Relaxed structures from a DFT study of an adlayer of SiH on Ni/Si-terminated NiSi(010) (axes b < a < c)

They can include metastable forms and reference structures, such as a clean host or a free molecule. Learned potentials proposed many of the starting structures, and made any amorphous part.

A slab (H16Ni40Si56), relaxed in rev-vdW-DF2 with the first 32 atoms held:
112
Lattice="11.2008 0 0 -5.6004 10.3126 0 0 0 25" pbc="T T F"
Ni 1.742 0.04 6
Ni 7.342 0.04 6
Si -0.473 0.931 6
Si 5.128 0.931 6
Ni 1.058 2.618 6
Ni 6.659 2.618 6
Si 3.273 3.509 6
Si 8.873 3.509 6
Ni 1.742 5.196 6
Ni 7.343 5.196 6
Si -0.473 6.087 6
Si 5.128 6.087 6
Ni 1.058 7.774 6
Ni 6.659 7.774 6
Si -2.328 8.666 6
Si 3.273 8.666 6
Si 2.328 1.647 7.682
Si 7.928 1.647 7.682
Ni -1.058 2.538 7.682
Ni 4.542 2.538 7.682
Si 0.473 4.225 7.682
Si 6.073 4.225 7.682
Ni -1.742 5.117 7.682
Ni 3.858 5.117 7.682
Si -3.273 6.803 7.682
Si 2.328 6.803 7.682
Ni -1.058 7.695 7.682
Ni 4.542 7.695 7.682
Si 0.473 9.382 7.682
Si 6.073 9.382 7.682
Ni -1.742 10.273 7.682
Ni 3.858 10.273 7.682
Ni 1.735 0.051 9.364
Ni 7.335 0.051 9.364
Si -0.476 0.946 9.352
Si 5.124 0.946 9.352
Ni 1.065 2.633 9.362
Ni 6.665 2.633 9.362
Si 3.281 3.523 9.354
Si 8.881 3.523 9.353
Ni 1.735 5.207 9.364
Ni 7.335 5.207 9.364
Si -0.476 6.102 9.352
Si 5.124 6.102 9.352
Ni 1.065 7.79 9.362
Ni 6.665 7.79 9.362
Si -2.32 8.68 9.353
Si 3.28 8.68 9.353
Si 2.386 1.674 11.007
Si 7.986 1.674 11.007
Si 0.409 4.238 11.011
Si 6.009 4.238 11.011
Si -3.214 6.83 11.007
Si 2.386 6.83 11.007
Si 0.409 9.395 11.01
Si 6.009 9.395 11.011
Ni -1.041 2.54 11.063
Ni 4.559 2.539 11.063
Ni -1.758 5.132 11.055
Ni 3.842 5.132 11.055
Ni -1.041 7.696 11.062
Ni 4.559 7.696 11.062
Ni -1.758 10.289 11.055
Ni 3.842 10.289 11.055
Ni 1.629 0.049 12.612
Ni 7.229 0.049 12.612
Ni 1.173 2.618 12.635
Ni 6.774 2.618 12.635
Ni 1.628 5.206 12.611
Ni 7.229 5.206 12.611
Ni 1.173 7.774 12.633
Ni 6.773 7.774 12.633
Si -0.501 1.013 12.743
Si 5.099 1.013 12.743
Si 3.3 3.643 12.714
Si 8.9 3.643 12.714
Si -0.502 6.169 12.743
Si 5.098 6.169 12.743
Si -2.301 8.799 12.713
Si 3.3 8.799 12.713
Si 0.996 9.121 14.45
Si 1.849 1.353 14.463
Si 7.449 1.353 14.463
Si 0.996 3.967 14.45
Si 6.597 3.967 14.45
Si 1.847 6.51 14.461
Si 7.448 6.51 14.46
Si -4.604 9.121 14.45
Si -1.239 3.584 14.83
Si 4.362 3.584 14.83
Si -1.239 8.74 14.829
Si 4.362 8.74 14.829
Si 4.117 1.314 14.931
Si 9.717 1.314 14.929
Si -1.486 6.469 14.929
Si 4.115 6.47 14.929
H 1.01 1.275 15.709
H 6.609 1.275 15.709
H 1.738 3.849 15.749
H 7.339 3.848 15.749
H 1.006 6.434 15.706
H 6.607 6.433 15.705
H -3.862 9 15.749
H 1.738 9.001 15.749
H -1.883 4.057 16.092
H 3.717 4.058 16.091
H -1.885 9.215 16.088
H 3.716 9.215 16.089
H 4.525 0.887 16.302
H 10.127 0.888 16.301
H -1.076 6.045 16.302
H 4.526 6.045 16.301

A slab (H16Ni40Si56), relaxed in rev-vdW-DF2 with the first 32 atoms held:
112
Lattice="11.2008 0 0 -5.6004 10.3126 0 0 0 25" pbc="T T F"
Ni 1.742 0.04 6
Ni 7.342 0.04 6
Si -0.473 0.931 6
Si 5.128 0.931 6
Ni 1.058 2.618 6
Ni 6.659 2.618 6
Si 3.273 3.509 6
Si 8.873 3.509 6
Ni 1.742 5.196 6
Ni 7.343 5.196 6
Si -0.473 6.087 6
Si 5.128 6.087 6
Ni 1.058 7.774 6
Ni 6.659 7.774 6
Si -2.328 8.666 6
Si 3.273 8.666 6
Si 2.328 1.647 7.682
Si 7.928 1.647 7.682
Ni -1.058 2.538 7.682
Ni 4.542 2.538 7.682
Si 0.473 4.225 7.682
Si 6.073 4.225 7.682
Ni -1.742 5.117 7.682
Ni 3.858 5.117 7.682
Si -3.273 6.803 7.682
Si 2.328 6.803 7.682
Ni -1.058 7.695 7.682
Ni 4.542 7.695 7.682
Si 0.473 9.382 7.682
Si 6.073 9.382 7.682
Ni -1.742 10.273 7.682
Ni 3.858 10.273 7.682
Si 5.157 0.96 9.324
Si -0.456 6.083 9.34
Si -2.341 8.666 9.329
Ni 1.728 0.052 9.359
Ni 7.349 0.054 9.366
Si -0.491 0.945 9.366
Ni 1.059 2.629 9.351
Ni 6.667 2.647 9.361
Si 3.283 3.531 9.363
Si 8.882 3.525 9.355
Ni 1.742 5.215 9.368
Ni 7.325 5.206 9.365
Si 5.099 6.1 9.377
Ni 1.076 7.785 9.358
Ni 6.649 7.782 9.362
Si 3.28 8.675 9.37
Si 2.371 1.682 11.006
Si 7.976 1.685 11.014
Si 0.448 4.218 11.011
Si 6.003 4.237 11.027
Si -3.226 6.808 11.009
Ni -1.006 7.662 10.996
Si 0.44 9.386 11.014
Si 5.997 9.383 11.006
Ni -1.75 10.31 10.955
Ni -1.042 2.546 11.08
Ni 4.552 2.538 11.079
Ni -1.757 5.121 11.05
Ni 3.809 5.14 11.098
Si 2.316 6.847 11.093
Ni 4.53 7.691 11.104
Ni 3.83 10.29 11.086
Si -2.37 8.814 12.511
Ni 1.605 0.053 12.607
Ni 7.255 0.073 12.616
Ni 7.212 5.195 12.644
Ni 6.777 7.767 12.649
Si 5.101 0.965 12.706
Ni 1.178 2.612 12.661
Ni 6.774 2.62 12.676
Si 8.896 3.643 12.723
Ni 1.612 5.194 12.67
Si -0.513 6.054 12.74
Si -0.516 1.018 12.769
Si 3.318 3.632 12.767
Si 5.09 6.154 12.764
Si 3.367 8.812 12.779
Ni 1.126 7.801 12.857
Si -0.76 8.351 14.099
Si 1.833 1.343 14.462
Si 7.454 1.418 14.519
Si 1.027 3.926 14.506
Si 6.593 3.992 14.491
Si 7.448 6.523 14.479
Si -4.459 9.115 14.486
Si 1.922 6.386 14.557
Si 1.441 9.258 14.556
Si -1.223 3.633 14.842
Si 4.094 1.208 14.871
Si 4.385 3.475 14.914
Si 4.506 8.747 14.941
Si 9.719 1.354 14.977
Si -1.512 6.407 14.996
Si 4.187 6.478 14.972
H -0.087 9.381 15.226
H 1.031 1.216 15.73
H -3.551 8.998 15.688
H 6.609 1.327 15.769
H 1.748 3.776 15.815
H 7.361 3.856 15.776
H 1.105 6.443 15.817
H 6.649 6.464 15.752
H 1.944 8.844 15.9
H 4.374 0.421 16.118
H -1.852 4.132 16.109
H 3.743 3.976 16.167
H 4.593 5.942 16.305
H 3.953 9.2 16.256
H 10.108 0.943 16.36
H -1.021 6.235 16.396

A slab (H17Ni40Si57), relaxed in rev-vdW-DF2 with the first 32 atoms held:
114
Lattice="11.2008 0 0 -5.6004 10.3126 0 0 0 25" pbc="T T F"
Ni 1.742 0.04 6
Ni 7.342 0.04 6
Si -0.473 0.931 6
Si 5.128 0.931 6
Ni 1.058 2.618 6
Ni 6.659 2.618 6
Si 3.273 3.509 6
Si 8.873 3.509 6
Ni 1.742 5.196 6
Ni 7.343 5.196 6
Si -0.473 6.087 6
Si 5.128 6.087 6
Ni 1.058 7.774 6
Ni 6.659 7.774 6
Si -2.328 8.666 6
Si 3.273 8.666 6
Si 2.328 1.647 7.682
Si 7.928 1.647 7.682
Ni -1.058 2.538 7.682
Ni 4.542 2.538 7.682
Si 0.473 4.225 7.682
Si 6.073 4.225 7.682
Ni -1.742 5.117 7.682
Ni 3.858 5.117 7.682
Si -3.273 6.803 7.682
Si 2.328 6.803 7.682
Ni -1.058 7.695 7.682
Ni 4.542 7.695 7.682
Si 0.473 9.382 7.682
Si 6.073 9.382 7.682
Ni -1.742 10.273 7.682
Ni 3.858 10.273 7.682
Si -0.437 0.948 9.308
Si 5.152 0.955 9.307
Si 3.279 3.539 9.348
Si 8.855 3.552 9.332
Si -2.36 8.639 9.332
Ni 1.736 0.048 9.37
Ni 7.346 0.033 9.351
Ni 1.058 2.648 9.36
Ni 6.659 2.658 9.354
Ni 1.753 5.207 9.356
Ni 7.334 5.226 9.386
Si -0.51 6.095 9.37
Si 5.123 6.095 9.381
Ni 1.066 7.753 9.384
Ni 6.655 7.777 9.408
Si 3.295 8.623 9.355
Si 0.392 9.382 10.938
Ni -1.779 10.249 10.931
Ni 3.842 10.255 10.898
Si 2.344 1.66 11.031
Si 7.939 1.69 10.989
Ni -1.073 2.59 10.981
Ni 4.562 2.553 10.993
Si 0.424 4.258 10.981
Si 2.439 6.799 10.993
Si 6.177 4.169 11.129
Ni -1.776 5.112 11.113
Ni 3.969 5.109 11.143
Si -3.293 6.789 11.114
Ni -1.081 7.694 11.064
Si 6.067 9.426 11.08
Ni 4.574 7.694 11.172
Si -0.505 1.016 12.493
Si 5.253 0.976 12.471
Ni 1.777 5.167 12.519
Ni 1.698 10.306 12.517
Si -0.367 6.14 12.643
Ni 1.157 7.846 12.558
Ni 1.087 2.688 12.653
Si 3.289 3.484 12.669
Ni 6.692 7.877 12.721
Si -2.363 8.643 12.762
Si 3.301 8.789 12.82
Ni 1.677 0.154 12.86
Si 9.091 3.516 12.921
Ni 7.348 5.085 12.93
Si 5.168 6.114 12.883
Ni 6.988 2.455 13.02
Si 8.751 1.105 13.861
Si 3.557 0.637 14.054
Si 5.883 4.043 14.275
Si 2.01 6.659 14.278
Si 1.055 4.33 14.491
Si 7.267 6.884 14.607
Si 0.771 9.633 14.551
Si 0.874 1.427 14.704
Si -4.768 9.32 14.685
Si 4.009 2.772 14.929
Si -0.841 3.016 14.944
Si -1.162 8.286 14.862
Si -2.646 5.038 14.985
Si 4.174 6.462 15.037
Si 4.252 8.759 15.049
Si 6.154 1.659 15.126
Si -0.608 6.016 15.24
H 3.614 0.067 15.441
H 8.754 0.974 15.366
H 1.238 7.022 15.532
H 1.724 9.171 15.624
H 1.898 4.145 15.714
H 6.066 4.417 15.713
H 6.231 6.677 15.709
H 1.825 1.717 15.839
H -3.925 9.143 15.925
H 7.952 4.391 16.191
H -1.829 8.618 16.181
H 3.511 3.254 16.253
H 4.201 5.649 16.294
H 3.674 9.382 16.281
H 6.739 2.132 16.44
H -1.315 3.146 16.374
H -0.336 5.884 16.73
